Relaxed structures from a DFT study of Hf(NMe2)4 adsorbed on Ru(0001), with a quarter layer of O in hcp hollows (2×2)

They can include metastable forms and reference structures, such as a clean host or a free molecule. Learned potentials proposed many of the starting structures, and made any amorphous part.

A slab (C8H24HfN4O4Ru64), relaxed in r2SCAN+rVV10 with the first 32 atoms held:
105
Lattice="10.788 0 0 -5.394 9.3427 0 0 0 31" pbc="T T F"
Ru 0 1.557 5
Ru 2.697 1.557 5
Ru 5.394 1.557 5
Ru 8.091 1.557 5
Ru -1.349 3.893 5
Ru 1.349 3.893 5
Ru 4.045 3.893 5
Ru 6.743 3.893 5
Ru -2.697 6.229 5
Ru 0 6.229 5
Ru 2.697 6.229 5
Ru 5.394 6.229 5
Ru -4.045 8.564 5
Ru -1.349 8.564 5
Ru 1.349 8.564 5
Ru 4.045 8.564 5
Ru 1.349 0.779 7.126
Ru 4.045 0.779 7.126
Ru 6.743 0.779 7.126
Ru 9.44 0.779 7.126
Ru 0 3.114 7.126
Ru 2.697 3.114 7.126
Ru 5.394 3.114 7.126
Ru 8.091 3.114 7.126
Ru -1.349 5.45 7.126
Ru 1.349 5.45 7.126
Ru 4.045 5.45 7.126
Ru 6.743 5.45 7.126
Ru -2.697 7.786 7.126
Ru 0 7.786 7.126
Ru 2.697 7.786 7.126
Ru 5.394 7.786 7.126
Ru 0.007 1.555 9.213
Ru 5.399 1.556 9.208
Ru -2.691 6.23 9.22
Ru 2.702 6.214 9.194
Ru 2.698 1.527 9.273
Ru 8.099 1.532 9.266
Ru -1.32 3.904 9.268
Ru 1.329 3.897 9.256
Ru 4.069 3.895 9.254
Ru 6.722 3.905 9.262
Ru 0.003 6.224 9.27
Ru 5.399 6.222 9.265
Ru -4.04 8.565 9.294
Ru -1.35 8.562 9.292
Ru 1.348 8.578 9.256
Ru 4.051 8.581 9.258
Ru 6.823 0.75 11.335
Ru 2.699 3.117 11.263
Ru 8.094 3.117 11.268
Ru 0.003 3.218 11.347
Ru 5.388 3.22 11.338
Ru -1.265 5.397 11.345
Ru 1.302 5.405 11.332
Ru 4.102 5.4 11.33
Ru 6.669 5.397 11.338
Ru 2.702 7.844 11.259
Ru 1.431 0.743 11.36
Ru 3.963 0.741 11.353
Ru 9.36 0.749 11.355
Ru 0.062 7.777 11.427
Ru 5.348 7.755 11.422
Ru -2.694 7.878 11.364
O -0.011 1.594 12.479
O 5.394 1.597 12.463
O -2.691 6.226 12.467
O 2.709 6.264 12.609
N 0.452 7.666 13.647
N 5.066 7.581 13.65
H 0.52 5.533 13.779
H 4.915 5.45 13.772
H 7.161 1.685 13.869
H 6.545 6.089 14.04
H -1.092 6.239 14.01
H -3.814 8.441 14.029
H 0.222 0.241 14.109
H 5.42 0.353 14.139
Hf 2.775 7.846 14.101
C 5.48 6.277 14.208
C -0.024 6.382 14.2
C -4.863 8.566 14.331
H -1.358 8.604 14.274
C -0.272 8.693 14.421
H 8.657 2.349 14.544
H 2.952 4.769 14.507
C 7.811 1.67 14.742
N 8.274 0.33 15.039
H 5.302 6.27 15.292
H 0.126 6.367 15.286
H 5.889 8.411 15.417
C 2.738 5.078 15.531
H -0.072 8.556 15.493
H 7.244 2.086 15.588
N 2.644 6.523 15.645
H 1.794 4.6 15.833
H 9.924 1.062 16.146
H 3.529 4.675 16.181
C 9.071 0.379 16.258
H 4.073 8.74 16.527
C 2.231 6.881 16.99
H 8.467 0.738 17.105
H 2.019 7.946 17.074
H 1.315 6.339 17.271
H 2.998 6.621 17.736

A slab (C8H24HfN4O4Ru64), relaxed in r2SCAN+rVV10 with the first 32 atoms held:
105
Lattice="10.788 0 0 -5.394 9.3427 0 0 0 31" pbc="T T F"
Ru 0 1.557 5
Ru 2.697 1.557 5
Ru 5.394 1.557 5
Ru 8.091 1.557 5
Ru -1.349 3.893 5
Ru 1.349 3.893 5
Ru 4.045 3.893 5
Ru 6.743 3.893 5
Ru -2.697 6.229 5
Ru 0 6.229 5
Ru 2.697 6.229 5
Ru 5.394 6.229 5
Ru -4.045 8.564 5
Ru -1.349 8.564 5
Ru 1.349 8.564 5
Ru 4.045 8.564 5
Ru 1.349 0.779 7.126
Ru 4.045 0.779 7.126
Ru 6.743 0.779 7.126
Ru 9.44 0.779 7.126
Ru 0 3.114 7.126
Ru 2.697 3.114 7.126
Ru 5.394 3.114 7.126
Ru 8.091 3.114 7.126
Ru -1.349 5.45 7.126
Ru 1.349 5.45 7.126
Ru 4.045 5.45 7.126
Ru 6.743 5.45 7.126
Ru -2.697 7.786 7.126
Ru 0 7.786 7.126
Ru 2.697 7.786 7.126
Ru 5.394 7.786 7.126
Ru 2.708 1.523 9.236
Ru 0.01 1.558 9.226
Ru 5.394 1.554 9.215
Ru -1.32 3.912 9.249
Ru 1.322 3.916 9.235
Ru 2.696 6.22 9.217
Ru 8.091 1.522 9.269
Ru 4.081 3.911 9.253
Ru 6.718 3.897 9.251
Ru -2.682 6.231 9.252
Ru -0.014 6.21 9.275
Ru 5.386 6.207 9.254
Ru -4.013 8.567 9.253
Ru -1.369 8.557 9.27
Ru 1.364 8.569 9.277
Ru 4.018 8.576 9.269
Ru 2.708 3.12 11.229
Ru 9.347 0.721 11.345
Ru 1.43 0.774 11.305
Ru 3.983 0.767 11.326
Ru 8.093 3.113 11.268
Ru 0.039 3.172 11.3
Ru 1.302 5.401 11.331
Ru 6.636 5.391 11.304
Ru -0.035 7.763 11.294
Ru 5.396 7.786 11.268
Ru 6.818 0.722 11.355
Ru 5.39 3.211 11.354
Ru 4.123 5.402 11.361
Ru 2.682 7.872 11.362
Ru -1.213 5.336 11.582
Ru -2.718 7.957 11.592
O -0.007 1.539 12.484
O 5.406 1.574 12.498
O 2.701 6.231 12.511
O -2.85 6.133 12.59
H 7.839 3.711 13.444
H 5.899 7.214 13.595
H 9.246 2.608 13.692
N -1.069 4.686 13.728
N -3.116 8.385 13.734
H -5.16 8.99 13.685
H 0.64 3.421 13.915
H 0.377 9.155 13.881
H 2.051 1.144 14.025
C -1.987 3.567 13.977
C -4.536 8.159 14.037
H 3.716 0.549 14.13
H 0.949 5.152 14.161
C 0.229 4.35 14.329
Hf -1.805 6.688 14.346
C 2.678 0.308 14.361
H 1.747 8.246 14.525
H 6.482 5.045 14.688
C 0.744 8.633 14.764
H 8.535 3.502 15.042
H 6.096 8.07 15.121
N -0.155 7.57 15.15
H 0.108 4.196 15.411
H 2.572 0.227 15.454
H 6.248 0.031 15.571
C 6.614 5.34 15.733
N -2.977 6.145 15.918
H 5.712 5.896 16.029
H 1.353 6.489 16.174
H 6.645 4.423 16.339
C 0.348 6.902 16.342
H -0.299 6.073 16.647
H 0.41 7.599 17.19
C -2.899 6.64 17.278
H -2.059 7.324 17.401
H -3.815 7.186 17.549
H -2.785 5.822 18.005

A slab (C8H24HfN4O4Ru64), relaxed in rev-vdW-DF2 with the first 32 atoms held:
105
Lattice="10.8452 0 0 -5.4226 9.3922 0 0 0 31.1643" pbc="T T F"
Ru 0 1.565 5.027
Ru 2.711 1.565 5.027
Ru 5.423 1.565 5.027
Ru 8.134 1.565 5.027
Ru -1.356 3.914 5.027
Ru 1.356 3.914 5.027
Ru 4.066 3.914 5.027
Ru 6.779 3.914 5.027
Ru -2.711 6.262 5.027
Ru 0 6.262 5.027
Ru 2.711 6.262 5.027
Ru 5.423 6.262 5.027
Ru -4.066 8.609 5.027
Ru -1.356 8.609 5.027
Ru 1.356 8.609 5.027
Ru 4.066 8.609 5.027
Ru 1.356 0.783 7.164
Ru 4.066 0.783 7.164
Ru 6.779 0.783 7.164
Ru 9.49 0.783 7.164
Ru 0 3.131 7.164
Ru 2.711 3.131 7.164
Ru 5.423 3.131 7.164
Ru 8.134 3.131 7.164
Ru -1.356 5.479 7.164
Ru 1.356 5.479 7.164
Ru 4.066 5.479 7.164
Ru 6.779 5.479 7.164
Ru -2.711 7.827 7.164
Ru 0 7.827 7.164
Ru 2.711 7.827 7.164
Ru 5.423 7.827 7.164
Ru 2.716 6.247 9.243
Ru 2.712 1.537 9.319
Ru 8.142 1.542 9.313
Ru 0.006 1.563 9.263
Ru 5.428 1.564 9.258
Ru -1.329 3.924 9.313
Ru 1.338 3.918 9.303
Ru 4.088 3.915 9.301
Ru 6.759 3.925 9.307
Ru -2.706 6.264 9.269
Ru 0.003 6.26 9.318
Ru 5.427 6.258 9.314
Ru -4.064 8.609 9.343
Ru -1.355 8.606 9.34
Ru 1.353 8.623 9.305
Ru 4.073 8.625 9.307
Ru 2.713 3.134 11.324
Ru 8.136 3.135 11.327
Ru 2.715 7.876 11.321
Ru 1.436 0.749 11.419
Ru 3.986 0.748 11.411
Ru 6.857 0.756 11.395
Ru 9.41 0.756 11.415
Ru 0.001 3.232 11.406
Ru 5.417 3.234 11.397
Ru -1.275 5.426 11.401
Ru 1.315 5.438 11.39
Ru 4.118 5.432 11.388
Ru 6.709 5.427 11.395
Ru -2.709 7.917 11.423
Ru 0.061 7.82 11.498
Ru 5.376 7.799 11.492
O -0.009 1.603 12.547
O 5.421 1.606 12.532
O -2.704 6.258 12.534
O 2.724 6.291 12.68
N 5.095 7.637 13.726
N 0.439 7.717 13.727
H 4.97 5.494 13.839
H 0.511 5.572 13.85
H 7.201 1.651 13.948
H 6.598 6.159 14.131
H -1.111 6.282 14.099
H -3.843 8.523 14.116
H 0.199 0.266 14.192
H 5.413 0.365 14.208
Hf 2.783 7.908 14.169
C 5.521 6.334 14.289
C -0.033 6.426 14.283
C -4.903 8.635 14.414
H -1.389 8.642 14.356
C -0.296 8.745 14.499
H 2.987 4.804 14.572
H 8.658 2.367 14.68
C 7.823 1.655 14.851
N 8.322 0.325 15.164
H 5.329 6.323 15.378
H 0.125 6.409 15.376
H 5.901 8.474 15.507
C 2.767 5.116 15.601
H -0.09 8.616 15.581
H 7.209 2.056 15.684
N 2.661 6.565 15.712
H 1.819 4.628 15.905
H 9.958 1.117 16.268
H 3.564 4.719 16.261
C 9.114 0.409 16.388
H 4.113 8.827 16.676
C 2.259 6.924 17.066
H 8.496 0.773 17.234
H 2.041 7.995 17.155
H 1.342 6.372 17.359
H 3.04 6.663 17.809

A slab (C8H24HfN4O4Ru64), relaxed in vdW-DF2 with the first 32 atoms held:
105
Lattice="11.1785 0 0 -5.5893 9.6809 0 0 0 32.1222" pbc="T T F"
Ru 0 1.613 5.181
Ru 2.795 1.613 5.181
Ru 5.589 1.613 5.181
Ru 8.384 1.613 5.181
Ru -1.398 4.034 5.181
Ru 1.398 4.034 5.181
Ru 4.191 4.034 5.181
Ru 6.987 4.034 5.181
Ru -2.795 6.455 5.181
Ru 0 6.455 5.181
Ru 2.795 6.455 5.181
Ru 5.589 6.455 5.181
Ru -4.191 8.874 5.181
Ru -1.398 8.874 5.181
Ru 1.398 8.874 5.181
Ru 4.191 8.874 5.181
Ru 1.398 0.807 7.384
Ru 4.191 0.807 7.384
Ru 6.987 0.807 7.384
Ru 9.782 0.807 7.384
Ru 0 3.227 7.384
Ru 2.795 3.227 7.384
Ru 5.589 3.227 7.384
Ru 8.384 3.227 7.384
Ru -1.398 5.647 7.384
Ru 1.398 5.647 7.384
Ru 4.191 5.647 7.384
Ru 6.987 5.647 7.384
Ru -2.795 8.068 7.384
Ru 0 8.068 7.384
Ru 2.795 8.068 7.384
Ru 5.589 8.068 7.384
Ru 0.008 1.611 9.536
Ru 5.592 1.612 9.534
Ru 2.798 6.446 9.527
Ru -2.79 6.458 9.543
Ru 2.796 1.579 9.608
Ru 8.39 1.589 9.596
Ru -1.365 4.046 9.598
Ru 1.376 4.041 9.588
Ru 4.217 4.038 9.59
Ru 6.96 4.049 9.593
Ru 0.003 6.452 9.609
Ru 5.593 6.451 9.606
Ru -4.189 8.871 9.64
Ru -1.397 8.869 9.636
Ru 1.397 8.885 9.599
Ru 4.197 8.887 9.598
Ru 7.082 0.774 11.743
Ru 2.796 3.232 11.662
Ru 8.386 3.233 11.661
Ru -1.302 5.582 11.749
Ru 1.337 5.59 11.741
Ru 4.263 5.586 11.741
Ru 6.901 5.585 11.746
Ru 2.799 8.157 11.686
Ru 1.496 0.764 11.772
Ru 4.1 0.766 11.765
Ru 9.691 0.778 11.754
Ru 0.005 3.346 11.759
Ru 5.581 3.346 11.756
Ru -2.793 8.171 11.78
Ru 0.065 8.047 11.858
Ru 5.532 8.038 11.854
O -0.01 1.65 12.881
O 5.601 1.649 12.874
O -2.788 6.441 12.871
O 2.803 6.485 13.041
N 0.444 7.905 14.231
N 5.194 7.88 14.232
H 5.323 5.734 14.36
H 0.411 5.755 14.379
H 7.499 1.37 14.486
H 5.585 0.29 14.619
H -1.176 6.525 14.574
H 6.859 6.569 14.635
H -4.179 8.977 14.629
H -0.067 0.278 14.654
Hf 2.825 7.907 14.709
C -0.108 6.622 14.789
C 5.78 6.619 14.803
H -1.385 8.881 14.799
H 3.271 4.819 14.9
C 5.939 8.99 14.91
C -0.303 8.985 14.955
C 8.015 1.367 15.443
H 8.866 2.061 15.366
N 8.469 0.012 15.802
C 2.966 5.007 15.929
H 0.013 6.607 15.88
H 5.604 6.587 15.887
H -0.115 8.911 16.036
H 5.894 8.86 15.998
H 2.041 4.441 16.115
H 7.324 1.767 16.2
N 2.752 6.449 16.171
H 3.742 4.606 16.596
C 9.157 0.077 17.11
H 9.973 0.813 17.085
H 4 8.796 17.387
C 2.284 6.66 17.554
H 1.989 7.695 17.72
H 1.411 6.026 17.764
H 8.461 0.381 17.906
H 3.063 6.398 18.285
